Relaxed structures from a DFT study of an adlayer of tmm on Al-terminated RuAl(100)

They can include metastable forms and reference structures, such as a clean host or a free molecule. Learned potentials proposed many of the starting structures, and made any amorphous part.

A slab (Al48C12H18Ru36), relaxed in rev-vdW-DF2 with the first 48 atoms held:
114
Lattice="10.7907 0 0 -4.1503 9.9606 0 0 0 27.5" pbc="T T F"
Al 0 0 6
Al 4.15 0.83 6
Al 8.3 1.66 6
Al 1.66 2.49 6
Al 5.81 3.32 6
Al -0.83 4.15 6
Al 3.32 4.98 6
Al 7.471 5.81 6
Al 0.83 6.64 6
Al 4.98 7.471 6
Al -1.66 8.3 6
Al 2.49 9.131 6
Ru 2.075 0.415 7.496
Ru 6.225 1.245 7.496
Ru -0.415 2.075 7.496
Ru 3.735 2.905 7.496
Ru 7.886 3.735 7.496
Ru 1.245 4.565 7.496
Ru 5.395 5.395 7.496
Ru -1.245 6.225 7.496
Ru 2.905 7.056 7.496
Ru 7.055 7.886 7.496
Ru 0.415 8.716 7.496
Ru 4.565 9.546 7.496
Al 0 0 8.993
Al 4.15 0.83 8.993
Al 8.3 1.66 8.993
Al 1.66 2.49 8.993
Al 5.81 3.32 8.993
Al -0.83 4.15 8.993
Al 3.32 4.98 8.993
Al 7.471 5.81 8.993
Al 0.83 6.64 8.993
Al 4.98 7.471 8.993
Al -1.66 8.3 8.993
Al 2.49 9.131 8.993
Ru 2.075 0.415 10.489
Ru 6.225 1.245 10.489
Ru -0.415 2.075 10.489
Ru 3.735 2.905 10.489
Ru 7.886 3.735 10.489
Ru 1.245 4.565 10.489
Ru 5.395 5.395 10.489
Ru -1.245 6.225 10.489
Ru 2.905 7.056 10.489
Ru 7.055 7.886 10.489
Ru 0.415 8.716 10.489
Ru 4.565 9.546 10.489
Al 8.3 1.674 11.948
Al 0.024 0.005 11.979
Al 4.127 0.791 11.991
Al 1.635 2.501 11.991
Al 5.818 3.326 11.951
Al -0.796 4.131 11.987
Al 3.319 5.013 12.016
Al 7.457 5.835 11.974
Al 0.855 6.659 12.016
Al 4.946 7.431 12
Al -1.645 8.329 11.986
Al 2.476 9.079 11.999
Ru 3.712 2.893 13.43
Ru -1.229 6.21 13.438
Ru 4.565 9.509 13.431
Ru 6.206 1.206 13.466
Ru -0.41 2.049 13.507
Ru 7.906 3.797 13.492
Ru 5.423 5.401 13.54
Ru 7.016 7.911 13.514
Ru 2.056 0.452 13.578
Ru 1.263 4.588 13.6
Ru 0.474 8.743 13.63
Ru 2.859 7.015 13.665
Al 8.28 1.665 14.66
Al 5.829 3.297 14.68
Al -1.669 8.311 14.709
Al -0.829 4.084 14.927
Al 4.97 7.41 14.949
Al 4.161 0.916 14.987
Al 1.613 2.494 14.966
Al 3.397 4.856 15.015
Al 7.553 5.899 14.961
Al 2.607 9.168 15.027
Al 6.53 9.956 14.998
Al 0.701 6.629 15.064
C 4.238 1.629 17.012
C 3.683 4.122 17.047
C -1.143 4.222 17.033
C -2.575 6.204 16.991
C 3.319 9.457 17.042
C 5.842 9.856 17.039
C 1.909 2.415 17.08
C 3.3 2.724 17.133
C -1.246 5.643 17.131
C -0.039 6.446 17.101
C 4.904 7.569 17.08
C 4.687 8.976 17.14
H 5.283 1.88 17.241
H 8.719 3.67 17.227
H -2.646 7.279 17.215
H 7.343 0.559 17.295
H 9.797 0.934 17.343
H 4.727 4.332 17.319
H 1.625 1.403 17.389
H 4.063 6.937 17.385
H 5.873 7.208 17.435
H 1.268 3.187 17.507
H -0.279 3.766 17.512
H -0.171 7.476 17.462
H 3.924 0.736 17.576
H 2.999 4.777 17.61
H 7.467 5.641 17.569
H 0.811 5.958 17.603
H 2.613 8.84 17.621
H 6.715 9.456 17.577

A slab (Al48C16H24Ru36), relaxed in rev-vdW-DF2 with the first 48 atoms held:
124
Lattice="10.7907 0 0 -4.1503 9.9606 0 0 0 27.5" pbc="T T F"
Al 0 0 6
Al 4.15 0.83 6
Al 8.3 1.66 6
Al 1.66 2.49 6
Al 5.81 3.32 6
Al -0.83 4.15 6
Al 3.32 4.98 6
Al 7.471 5.81 6
Al 0.83 6.64 6
Al 4.98 7.471 6
Al -1.66 8.3 6
Al 2.49 9.131 6
Ru 2.075 0.415 7.496
Ru 6.225 1.245 7.496
Ru -0.415 2.075 7.496
Ru 3.735 2.905 7.496
Ru 7.886 3.735 7.496
Ru 1.245 4.565 7.496
Ru 5.395 5.395 7.496
Ru -1.245 6.225 7.496
Ru 2.905 7.056 7.496
Ru 7.055 7.886 7.496
Ru 0.415 8.716 7.496
Ru 4.565 9.546 7.496
Al 0 0 8.993
Al 4.15 0.83 8.993
Al 8.3 1.66 8.993
Al 1.66 2.49 8.993
Al 5.81 3.32 8.993
Al -0.83 4.15 8.993
Al 3.32 4.98 8.993
Al 7.471 5.81 8.993
Al 0.83 6.64 8.993
Al 4.98 7.471 8.993
Al -1.66 8.3 8.993
Al 2.49 9.131 8.993
Ru 2.075 0.415 10.489
Ru 6.225 1.245 10.489
Ru -0.415 2.075 10.489
Ru 3.735 2.905 10.489
Ru 7.886 3.735 10.489
Ru 1.245 4.565 10.489
Ru 5.395 5.395 10.489
Ru -1.245 6.225 10.489
Ru 2.905 7.056 10.489
Ru 7.055 7.886 10.489
Ru 0.415 8.716 10.489
Ru 4.565 9.546 10.489
Al 0.013 -0.001 11.984
Al 4.164 0.833 11.992
Al 8.298 1.674 11.992
Al 1.654 2.502 11.983
Al 5.797 3.311 11.997
Al -0.833 4.135 11.997
Al 3.333 4.98 11.983
Al 7.484 5.813 11.992
Al 0.828 6.654 11.992
Al 4.975 7.482 11.983
Al -1.674 8.292 11.997
Al 2.487 9.115 11.997
Ru 2.088 0.451 13.46
Ru 6.215 1.215 13.518
Ru -0.398 2.058 13.547
Ru 3.712 2.913 13.547
Ru 7.861 3.714 13.519
Ru 1.273 4.591 13.46
Ru 5.408 5.432 13.46
Ru -1.256 6.195 13.518
Ru 2.922 7.038 13.547
Ru 7.032 7.894 13.547
Ru 0.391 8.694 13.519
Ru 4.593 9.572 13.46
Al 5.824 3.251 14.88
Al -0.899 4.138 14.88
Al -1.647 8.231 14.88
Al 2.421 9.118 14.88
Al 0.164 0.021 14.994
Al 4.058 0.826 14.97
Al 8.333 1.575 14.969
Al 1.617 2.65 14.995
Al 3.484 5.002 14.994
Al 7.378 5.806 14.97
Al 0.862 6.555 14.97
Al 4.937 7.63 14.994
C 3.372 0.696 17.003
C 8.48 0.893 17.003
C 1.281 3.319 17.026
C 6.033 3.317 16.997
C -0.918 4.364 16.997
C 4.229 4.953 17.025
C 6.692 5.677 17.003
C 1.01 5.873 17.002
C -1.437 8.297 16.997
C 4.602 8.3 17.027
C 2.402 9.344 16.996
C -3.241 9.933 17.025
C 0.482 4.525 17.085
C 5.648 4.673 17.085
C 3.803 9.506 17.086
C -1.822 9.653 17.085
H 5.964 0.278 17.189
H 7.084 3.115 17.194
H -1.506 5.26 17.189
H -0.386 8.094 17.195
H 9.532 0.982 17.282
H 3.05 1.702 17.283
H 2.063 5.96 17.28
H 6.37 6.682 17.283
H 5.339 2.564 17.382
H -1.352 3.437 17.385
H -2.131 7.544 17.383
H 1.969 8.416 17.384
H 0.63 0.897 17.527
H 0.712 2.497 17.467
H 2.24 3.408 17.535
H 3.682 4.119 17.47
H 3.95 5.878 17.528
H 4.035 7.478 17.468
H 5.562 8.391 17.534
H -3.787 9.099 17.47
H 4.241 0.397 17.599
H 7.873 1.582 17.599
H 7.561 5.378 17.598
H 0.405 6.563 17.599

A slab (Al48C16H24Ru36), relaxed in rev-vdW-DF2 with the first 48 atoms held:
124
Lattice="10.7907 0 0 -4.1503 9.9606 0 0 0 27.5" pbc="T T F"
Al 0 0 6
Al 4.15 0.83 6
Al 8.3 1.66 6
Al 1.66 2.49 6
Al 5.81 3.32 6
Al -0.83 4.15 6
Al 3.32 4.98 6
Al 7.471 5.81 6
Al 0.83 6.64 6
Al 4.98 7.471 6
Al -1.66 8.3 6
Al 2.49 9.131 6
Ru 2.075 0.415 7.496
Ru 6.225 1.245 7.496
Ru -0.415 2.075 7.496
Ru 3.735 2.905 7.496
Ru 7.886 3.735 7.496
Ru 1.245 4.565 7.496
Ru 5.395 5.395 7.496
Ru -1.245 6.225 7.496
Ru 2.905 7.056 7.496
Ru 7.055 7.886 7.496
Ru 0.415 8.716 7.496
Ru 4.565 9.546 7.496
Al 0 0 8.993
Al 4.15 0.83 8.993
Al 8.3 1.66 8.993
Al 1.66 2.49 8.993
Al 5.81 3.32 8.993
Al -0.83 4.15 8.993
Al 3.32 4.98 8.993
Al 7.471 5.81 8.993
Al 0.83 6.64 8.993
Al 4.98 7.471 8.993
Al -1.66 8.3 8.993
Al 2.49 9.131 8.993
Ru 2.075 0.415 10.489
Ru 6.225 1.245 10.489
Ru -0.415 2.075 10.489
Ru 3.735 2.905 10.489
Ru 7.886 3.735 10.489
Ru 1.245 4.565 10.489
Ru 5.395 5.395 10.489
Ru -1.245 6.225 10.489
Ru 2.905 7.056 10.489
Ru 7.055 7.886 10.489
Ru 0.415 8.716 10.489
Ru 4.565 9.546 10.489
Al 0.009 -0.001 12.008
Al 4.136 0.835 12.021
Al 8.287 1.666 11.997
Al 1.658 2.429 11.991
Al 5.796 3.294 12.006
Al -0.832 4.143 11.966
Al 3.356 4.982 11.977
Al 7.443 5.834 11.982
Al 0.829 6.67 11.95
Al 5.01 7.47 12.001
Al -1.649 8.316 12.002
Al 2.483 9.146 11.986
Ru 1.274 4.538 13.383
Ru -0.434 2.095 13.549
Ru 3.695 2.887 13.54
Ru 7.902 3.769 13.453
Ru 5.391 5.357 13.524
Ru -1.275 6.224 13.473
Ru 2.94 7.083 13.494
Ru 0.439 8.765 13.536
Ru 4.56 9.575 13.475
Ru 2.042 0.361 13.577
Ru 6.223 1.231 13.579
Ru 7.085 7.884 13.567
Al 0.836 6.642 14.647
Al 1.645 2.425 14.932
Al 5.735 3.304 14.919
Al -0.686 4.234 14.935
Al 3.245 4.992 14.934
Al 5.028 7.398 14.898
Al 8.275 1.823 14.985
Al 7.488 5.743 14.973
Al -1.638 8.262 15.049
Al 2.599 9.143 15.016
Al 6.522 9.956 15.012
Al 4.102 0.801 15.093
C 0.083 4.617 16.919
C 8.12 2.565 17.001
C 1.623 2.704 17.033
C 5.849 3.457 17.026
C 1.432 4.106 17.046
C 2.577 4.983 16.956
C 7.662 5.095 16.997
C 5.092 7.451 17.01
C 3.274 9.098 17.048
C 5.771 9.786 17.023
C 4.102 0.401 17.123
C 7.242 3.714 17.086
H 0.008 5.696 17.12
H -0.384 7.624 17.131
C -1.338 8.187 17.058
C 4.701 8.81 17.11
H 2.348 6.025 17.22
H 0.889 9.784 17.207
H 9.145 2.74 17.333
H 5.203 4.29 17.31
H -2.105 5.308 17.301
H 6.136 7.265 17.264
H 9.669 0.831 17.361
H 0.789 2.081 17.373
H 2.597 2.336 17.359
H 5.517 2.485 17.393
H 4.397 6.693 17.376
H 7.123 0.09 17.49
H 7.693 1.718 17.549
H 3.426 4.61 17.541
H 6.966 5.744 17.537
H 2.681 8.283 17.492
H 6.692 9.441 17.513
H -0.595 4.087 17.597
H -2.097 7.597 17.596
C -1.142 9.518 17.695
H 4.24 1.291 17.754
C -1.891 9.915 18.747
H 2.4 0.925 19.225
H -2.645 9.257 19.185

A slab (Al48C16H24Ru36), relaxed in rev-vdW-DF2 with the first 48 atoms held:
124
Lattice="10.7907 0 0 -4.1503 9.9606 0 0 0 27.5" pbc="T T F"
Al 0 0 6
Al 4.15 0.83 6
Al 8.3 1.66 6
Al 1.66 2.49 6
Al 5.81 3.32 6
Al -0.83 4.15 6
Al 3.32 4.98 6
Al 7.471 5.81 6
Al 0.83 6.64 6
Al 4.98 7.471 6
Al -1.66 8.3 6
Al 2.49 9.131 6
Ru 2.075 0.415 7.496
Ru 6.225 1.245 7.496
Ru -0.415 2.075 7.496
Ru 3.735 2.905 7.496
Ru 7.886 3.735 7.496
Ru 1.245 4.565 7.496
Ru 5.395 5.395 7.496
Ru -1.245 6.225 7.496
Ru 2.905 7.056 7.496
Ru 7.055 7.886 7.496
Ru 0.415 8.716 7.496
Ru 4.565 9.546 7.496
Al 0 0 8.993
Al 4.15 0.83 8.993
Al 8.3 1.66 8.993
Al 1.66 2.49 8.993
Al 5.81 3.32 8.993
Al -0.83 4.15 8.993
Al 3.32 4.98 8.993
Al 7.471 5.81 8.993
Al 0.83 6.64 8.993
Al 4.98 7.471 8.993
Al -1.66 8.3 8.993
Al 2.49 9.131 8.993
Ru 2.075 0.415 10.489
Ru 6.225 1.245 10.489
Ru -0.415 2.075 10.489
Ru 3.735 2.905 10.489
Ru 7.886 3.735 10.489
Ru 1.245 4.565 10.489
Ru 5.395 5.395 10.489
Ru -1.245 6.225 10.489
Ru 2.905 7.056 10.489
Ru 7.055 7.886 10.489
Ru 0.415 8.716 10.489
Ru 4.565 9.546 10.489
Al 7.465 5.793 11.918
Al 0.008 0.017 12.006
Al 4.175 0.839 12.035
Al 8.299 1.608 11.994
Al 1.681 2.486 12.007
Al 5.777 3.279 11.988
Al -0.836 4.142 11.957
Al 3.266 4.962 12.008
Al 0.892 6.661 11.995
Al 4.962 7.488 11.973
Al -1.651 8.361 11.981
Al 2.488 9.152 12.034
Ru 5.348 5.372 13.404
Ru -1.21 6.266 13.369
Ru 7.047 7.881 13.446
Ru -0.417 2.105 13.471
Ru 7.874 3.671 13.466
Ru 1.176 4.553 13.54
Ru 2.11 0.425 13.584
Ru 6.267 1.287 13.601
Ru 3.715 2.88 13.599
Ru 2.942 7.081 13.56
Ru 0.422 8.731 13.56
Ru 4.574 9.51 13.575
Al 7.473 5.787 14.582
Al -0.943 4.286 14.919
Al 3.232 4.964 14.922
Al 0.867 6.66 14.939
Al -1.689 8.232 14.927
Al -4.121 9.902 14.904
Al 8.423 1.659 15.016
Al 1.561 2.486 15.019
Al 5.804 3.418 14.992
Al 5.046 7.349 14.989
Al 4.223 0.837 15.114
Al 2.519 9.171 15.082
C -1.396 5.036 16.888
C -1.78 7.538 16.937
C 0.056 0.01 17.022
C 9.177 1.801 17.012
C 0.914 2.308 17.049
C 5.708 4.115 16.997
C 3.425 5.008 17.03
C -0.925 6.388 17.029
C 0.481 6.568 17.033
C 5.257 6.634 17.004
C 4.438 0.649 17.143
C -0.223 1.404 17.111
H 8.324 4.908 17.081
C 4.824 5.249 17.089
C 2.527 9.338 17.111
H -2.833 7.347 17.16
H 6.293 6.792 17.323
H -3.096 9.664 17.341
H -0.295 9.694 17.338
H 8.928 2.794 17.385
H 0.728 3.328 17.398
H 3.079 4.033 17.389
H 6.728 4.284 17.356
H 1.031 5.698 17.396
H 2.819 5.848 17.369
H 5.902 9.292 17.35
H 8.514 1.065 17.473
H 1.799 1.886 17.548
H 5.296 3.212 17.465
H -0.822 4.358 17.529
H 0.818 7.511 17.463
H -1.41 8.387 17.525
H 2.207 8.356 17.488
H 3.56 9.423 17.487
H 4.584 7.309 17.558
C 5.814 0.457 17.709
H 3.914 1.455 17.688
C 6.256 1.212 18.739
H 7.244 1.066 19.18
H 5.624 1.972 19.205

A slab (Al48C16H24Ru36), relaxed in rev-vdW-DF2 with the first 48 atoms held:
124
Lattice="10.7907 0 0 -4.1503 9.9606 0 0 0 27.5" pbc="T T F"
Al 0 0 6
Al 4.15 0.83 6
Al 8.3 1.66 6
Al 1.66 2.49 6
Al 5.81 3.32 6
Al -0.83 4.15 6
Al 3.32 4.98 6
Al 7.471 5.81 6
Al 0.83 6.64 6
Al 4.98 7.471 6
Al -1.66 8.3 6
Al 2.49 9.131 6
Ru 2.075 0.415 7.496
Ru 6.225 1.245 7.496
Ru -0.415 2.075 7.496
Ru 3.735 2.905 7.496
Ru 7.886 3.735 7.496
Ru 1.245 4.565 7.496
Ru 5.395 5.395 7.496
Ru -1.245 6.225 7.496
Ru 2.905 7.056 7.496
Ru 7.055 7.886 7.496
Ru 0.415 8.716 7.496
Ru 4.565 9.546 7.496
Al 0 0 8.993
Al 4.15 0.83 8.993
Al 8.3 1.66 8.993
Al 1.66 2.49 8.993
Al 5.81 3.32 8.993
Al -0.83 4.15 8.993
Al 3.32 4.98 8.993
Al 7.471 5.81 8.993
Al 0.83 6.64 8.993
Al 4.98 7.471 8.993
Al -1.66 8.3 8.993
Al 2.49 9.131 8.993
Ru 2.075 0.415 10.489
Ru 6.225 1.245 10.489
Ru -0.415 2.075 10.489
Ru 3.735 2.905 10.489
Ru 7.886 3.735 10.489
Ru 1.245 4.565 10.489
Ru 5.395 5.395 10.489
Ru -1.245 6.225 10.489
Ru 2.905 7.056 10.489
Ru 7.055 7.886 10.489
Ru 0.415 8.716 10.489
Ru 4.565 9.546 10.489
Al 7.462 5.792 11.921
Al 10.778 0.013 12.01
Al 4.171 0.844 12.034
Al 8.294 1.603 12.005
Al 1.682 2.487 12.002
Al 5.782 3.277 11.994
Al -0.837 4.141 11.958
Al 3.274 4.963 12.006
Al 0.898 6.656 11.989
Al 4.972 7.495 11.977
Al -1.656 8.359 11.973
Al 2.492 9.155 12.031
Ru 5.353 5.374 13.409
Ru -1.209 6.266 13.362
Ru -0.417 2.11 13.475
Ru 7.88 3.669 13.473
Ru 1.189 4.548 13.528
Ru 7.057 7.885 13.456
Ru 0.419 8.724 13.529
Ru 2.085 0.425 13.558
Ru 6.251 1.281 13.619
Ru 3.721 2.884 13.601
Ru 2.959 7.084 13.559
Ru 4.55 9.508 13.611
Al 7.48 5.789 14.588
Al -0.933 4.301 14.929
Al 3.254 4.965 14.935
Al 0.887 6.65 14.893
Al -1.665 8.244 14.925
Al -4.128 9.907 14.913
Al 8.44 1.664 15.032
Al 1.564 2.492 15.009
Al 5.816 3.419 14.998
Al 5.065 7.357 14.996
Al 4.14 0.795 15.089
Al 2.447 9.145 15.102
C -1.358 5.112 16.877
C -1.594 7.63 16.94
C 0.094 0.041 17.034
H 6.93 0.621 17.01
C 0.908 2.362 17.038
C 5.806 4.133 17.015
C -0.791 6.441 17.006
C 0.623 6.51 16.973
C 5.335 6.645 17.004
C 4.209 0.746 17.123
C -0.203 1.431 17.124
C 9.184 1.802 17.058
C 3.507 5.013 17.051
H 8.351 5.091 17.056
C 4.907 5.261 17.102
C 2.338 9.576 17.111
H 1.103 5.568 17.241
H 6.836 4.34 17.316
H 6.38 6.815 17.291
H -2.63 7.49 17.267
H -3.047 9.702 17.325
H 4.499 1.787 17.356
H 8.94 2.803 17.421
H 0.686 3.385 17.355
H 3.17 4.035 17.416
H 2.903 5.848 17.405
H 1.091 7.403 17.393
H -1.114 8.485 17.432
H 5.953 9.317 17.382
H 1.804 1.988 17.55
H 3.212 0.629 17.578
H 8.573 1.059 17.583
H 5.434 3.26 17.569
H -0.873 4.417 17.574
H 4.671 7.321 17.566
H 3.035 8.982 17.73
C 1.033 9.78 17.797
C 0.736 9.184 18.972
H 1.445 8.521 19.473
H -0.22 9.354 19.473

A slab (Al48C20H30Ru36), relaxed in rev-vdW-DF2 with the first 48 atoms held:
134
Lattice="10.7907 0 0 -4.1503 9.9606 0 0 0 27.5" pbc="T T F"
Al 0 0 6
Al 4.15 0.83 6
Al 8.3 1.66 6
Al 1.66 2.49 6
Al 5.81 3.32 6
Al -0.83 4.15 6
Al 3.32 4.98 6
Al 7.471 5.81 6
Al 0.83 6.64 6
Al 4.98 7.471 6
Al -1.66 8.3 6
Al 2.49 9.131 6
Ru 2.075 0.415 7.496
Ru 6.225 1.245 7.496
Ru -0.415 2.075 7.496
Ru 3.735 2.905 7.496
Ru 7.886 3.735 7.496
Ru 1.245 4.565 7.496
Ru 5.395 5.395 7.496
Ru -1.245 6.225 7.496
Ru 2.905 7.056 7.496
Ru 7.055 7.886 7.496
Ru 0.415 8.716 7.496
Ru 4.565 9.546 7.496
Al 0 0 8.993
Al 4.15 0.83 8.993
Al 8.3 1.66 8.993
Al 1.66 2.49 8.993
Al 5.81 3.32 8.993
Al -0.83 4.15 8.993
Al 3.32 4.98 8.993
Al 7.471 5.81 8.993
Al 0.83 6.64 8.993
Al 4.98 7.471 8.993
Al -1.66 8.3 8.993
Al 2.49 9.131 8.993
Ru 2.075 0.415 10.489
Ru 6.225 1.245 10.489
Ru -0.415 2.075 10.489
Ru 3.735 2.905 10.489
Ru 7.886 3.735 10.489
Ru 1.245 4.565 10.489
Ru 5.395 5.395 10.489
Ru -1.245 6.225 10.489
Ru 2.905 7.056 10.489
Ru 7.055 7.886 10.489
Ru 0.415 8.716 10.489
Ru 4.565 9.546 10.489
Al 0.801 6.65 11.946
Al 0.006 0.01 12.008
Al 4.144 0.86 12.009
Al 8.286 1.675 12.012
Al 1.668 2.452 12.005
Al 5.831 3.307 12.02
Al -0.849 4.138 11.991
Al 3.329 4.957 11.963
Al 7.453 5.791 12.002
Al 5.029 7.477 11.977
Al -1.645 8.302 11.986
Al 2.473 9.161 11.975
Ru 2.933 7.063 13.374
Ru -0.431 2.077 13.512
Ru 3.738 2.941 13.526
Ru 1.248 4.532 13.453
Ru 5.375 5.381 13.509
Ru -1.285 6.196 13.493
Ru 7.106 7.904 13.496
Ru 0.398 8.775 13.512
Ru 4.54 9.543 13.499
Ru 2.089 0.386 13.563
Ru 6.229 1.229 13.551
Ru 7.904 3.735 13.581
Al 0.827 6.647 14.637
Al 5.043 7.471 14.868
Al 1.661 2.461 14.976
Al 5.786 3.35 15.041
Al 3.256 5.077 14.96
Al 7.433 5.847 15.02
Al 2.481 9.011 14.966
Al 6.597 9.945 15.008
Al 4.159 0.898 15.085
Al 8.286 1.618 15.058
Al -0.769 4.125 15.066
Al -1.636 8.274 15.063
H 5.714 0.572 16.943
H 0.285 5.284 16.935
C 4.837 7.343 16.922
C 2.555 8.278 16.946
C 10.637 0.206 17.016
H 0.482 1.098 17.044
C 1.808 2.741 16.96
H 2.65 3.452 16.967
H 8.494 5.167 16.999
C 2.981 5.77 16.951
C 7.702 5.925 17.027
C 3.442 7.136 17.011
C 4.702 0.993 17.074
C 8.478 1.567 17.081
C 5.676 3.355 17.058
C -0.233 4.309 17.059
H -0.551 7.291 17.074
C -1.477 7.906 17.059
H 8.923 2.566 17.243
H 5.455 6.493 17.203
H 6.735 3.256 17.346
H 1.945 5.63 17.27
H 1.526 8.081 17.281
H 5.211 8.3 17.272
H 5.384 4.348 17.428
H 2.213 1.853 17.465
H 3.633 5.093 17.521
H 2.989 9.135 17.486
H -3.755 9.367 17.534
H 7.513 1.574 17.606
H 6.903 5.462 17.614
H -1.249 8.814 17.637
H 4.144 0.282 17.701
C 9.368 0.547 17.699
C 4.853 2.309 17.745
C 0.653 3.303 17.712
C -2.577 7.138 17.709
H -1.041 4.53 17.769
C 4.273 2.569 18.939
C -3.095 7.535 18.895
C 4.865 9.937 18.88
C 0.357 2.859 18.955
H 8.095 0.265 19.393
H 0.955 2.085 19.439
H 4.388 3.539 19.429
H 6.887 6.981 19.377
H -2.711 8.413 19.42
H 5.503 9.202 19.373
H 3.671 1.821 19.459
H -0.502 3.243 19.51

A slab (Al48C20H30Ru36), relaxed in rev-vdW-DF2 with the first 48 atoms held:
134
Lattice="10.7907 0 0 -4.1503 9.9606 0 0 0 27.5" pbc="T T F"
Al 0 0 6
Al 4.15 0.83 6
Al 8.3 1.66 6
Al 1.66 2.49 6
Al 5.81 3.32 6
Al -0.83 4.15 6
Al 3.32 4.98 6
Al 7.471 5.81 6
Al 0.83 6.64 6
Al 4.98 7.471 6
Al -1.66 8.3 6
Al 2.49 9.131 6
Ru 2.075 0.415 7.496
Ru 6.225 1.245 7.496
Ru -0.415 2.075 7.496
Ru 3.735 2.905 7.496
Ru 7.886 3.735 7.496
Ru 1.245 4.565 7.496
Ru 5.395 5.395 7.496
Ru -1.245 6.225 7.496
Ru 2.905 7.056 7.496
Ru 7.055 7.886 7.496
Ru 0.415 8.716 7.496
Ru 4.565 9.546 7.496
Al 0 0 8.993
Al 4.15 0.83 8.993
Al 8.3 1.66 8.993
Al 1.66 2.49 8.993
Al 5.81 3.32 8.993
Al -0.83 4.15 8.993
Al 3.32 4.98 8.993
Al 7.471 5.81 8.993
Al 0.83 6.64 8.993
Al 4.98 7.471 8.993
Al -1.66 8.3 8.993
Al 2.49 9.131 8.993
Ru 2.075 0.415 10.489
Ru 6.225 1.245 10.489
Ru -0.415 2.075 10.489
Ru 3.735 2.905 10.489
Ru 7.886 3.735 10.489
Ru 1.245 4.565 10.489
Ru 5.395 5.395 10.489
Ru -1.245 6.225 10.489
Ru 2.905 7.056 10.489
Ru 7.055 7.886 10.489
Ru 0.415 8.716 10.489
Ru 4.565 9.546 10.489
Al 0.806 6.638 11.94
Al 0.004 0.011 12.011
Al 4.144 0.864 12.02
Al 8.301 1.678 12.007
Al 1.682 2.451 12.002
Al 5.82 3.303 12.016
Al -0.847 4.144 11.993
Al 3.341 4.966 11.967
Al 7.437 5.79 12.001
Al 5.027 7.465 11.987
Al -1.661 8.314 11.976
Al 2.472 9.16 11.972
Ru 1.275 4.529 13.446
Ru 2.927 7.076 13.383
Ru 6.244 1.223 13.54
Ru -0.401 2.099 13.513
Ru 5.374 5.347 13.548
Ru -1.298 6.215 13.47
Ru 7.1 7.899 13.499
Ru 0.379 8.738 13.482
Ru 4.542 9.559 13.498
Ru 2.078 0.396 13.566
Ru 3.738 2.953 13.554
Ru 7.887 3.73 13.564
Al 0.82 6.637 14.635
Al 5.044 7.482 14.857
Al 10.763 0.003 15.015
Al 4.175 0.825 15.017
Al 8.316 1.648 15.038
Al 1.678 2.486 15.038
Al -0.785 4.193 15.004
Al 3.27 5.13 14.999
Al 7.426 5.809 15.03
Al 2.45 9.043 14.961
Al 5.817 3.253 15.097
Al -1.675 8.255 15.074
H 0.53 5.431 16.615
C -0.153 4.605 16.926
C 4.834 7.583 16.903
C 2.492 8.331 16.936
C -0.068 0.305 17.027
C 4.329 0.752 17.025
C 8.646 1.785 17.028
H 9.212 2.733 17.043
C 1.777 2.943 17.026
H 2.605 3.667 16.964
C 7.568 5.811 17.048
C 3.111 5.867 17.016
C 3.465 7.268 17.02
H 0.637 1.145 17.055
C 5.451 3.064 17.107
H 4.487 3.599 17.124
H -0.64 7.236 17.087
C -1.581 7.823 17.07
H 8.224 4.939 17.192
H 1.476 8.03 17.225
H 5.099 8.605 17.151
H 3.281 0.923 17.321
H 5.53 6.838 17.277
H 2.127 5.659 17.446
H 0.396 9.698 17.377
H 3.878 5.279 17.54
H 6.63 5.508 17.532
H 2.808 9.239 17.478
H 7.709 1.962 17.569
H -0.891 5.081 17.579
H -3.745 9.425 17.555
C 9.462 0.736 17.686
C 5.225 1.728 17.723
H 2.166 2.149 17.675
C 0.617 3.595 17.692
H 6.151 3.656 17.714
C -2.673 7.032 17.722
H -1.383 8.728 17.662
C 9.072 0.185 18.866
C 5.788 1.401 18.908
C 0.242 3.248 18.944
C 7.603 7.441 18.904
H 5.608 0.429 19.373
H 8.165 0.517 19.373
H -0.619 3.714 19.43
H 6.795 6.893 19.395
H -2.804 8.325 19.418
H 5.517 9.37 19.351
H 6.409 2.11 19.46
H 0.77 2.472 19.501
